Computed properties of BaZnAsH (P4/nmm)

BaZnAsH was derived from BaMgAsH (P4/nmm; itself a constructed crystal) by replacing Mg by Zn.

How was it computed?
Our DFT code relaxed the cell in PBEsol, with our DFT code's soft PAW datasets, plane waves to 420 eV, Gaussian smearing of 0.1 eV. A copy was also relaxed with the hybrid HSE06 (our DFT code), the machine-learned potential PET-MAD-S 1.6 and r2SCAN (VASP).

Computing times, on virtual CPUs of a shared AMD EPYC server
Method | k-points | One run
PBEsol (our DFT code) | 8×8×4 | 45 s on 1 CPU
r2SCAN (VASP) | 8×8×4 | not given
TASK (VASP) | 8×8×4 | not given
HSE06 (our DFT code) | 8×8×4 | 40 s on 6 CPUs
PET-MAD-S 1.6 | n/a | under 1 s on 1 CPU
One run is the wall time to compute the 8-atom cell from scratch, at fixed geometry with those k-points, plus any analysis of its bands, orbitals and charges, which differs between methods.

What does the calculation predict?
Property | Method and value
Band gap (eV) | PBEsol gives 0.16, HSE06 gives 0.95, r2SCAN gives 0.55
Formation energy (eV/atom) | PBEsol gives −0.665, HSE06 gives −0.764, PET-MAD-S 1.6 gives −0.799, r2SCAN gives −0.793
Volume per atom (Å³) | PBEsol gives 20.34, HSE06 gives 21.41, PET-MAD-S 1.6 gives 21.31, r2SCAN gives 21.30
Bulk modulus (GPa) | PBEsol gives 47, HSE06 gives 44, PET-MAD-S 1.6 gives 42
Harmonic-mean electron mass (m_e) | HSE06 gives 0.213
Harmonic-mean hole mass (m_e) | HSE06 gives 0.68
Shear modulus (GPa) | PBEsol gives 27, HSE06 gives 28, PET-MAD-S 1.6 gives 30
Debye temperature from elasticity (K) | PBEsol gives 266, HSE06 gives 273, PET-MAD-S 1.6 gives 280
Highest TO phonon at Γ (cm⁻¹) | PBEsol gives 838, HSE06 gives 844, PET-MAD-S 1.6 gives 872

The PBEsol gap is so narrow that the bands may be crossed or inverted.

What is known of its stability?
At 0 K, PBEsol finds no imaginary vibration at the zone centre.

Where are the atoms?
Tetragonal, P4/nmm (No. 129, origin choice 1), with a = 4.200 Å, c = 9.225 Å
H 2b (0, 0, 1/2)
Zn 2a (0, 0, 0)
As 2c (0, 1/2, 0.161)
Ba 2c (1/2, 0, 0.334)

Ba has 4 H at 2.60 Å.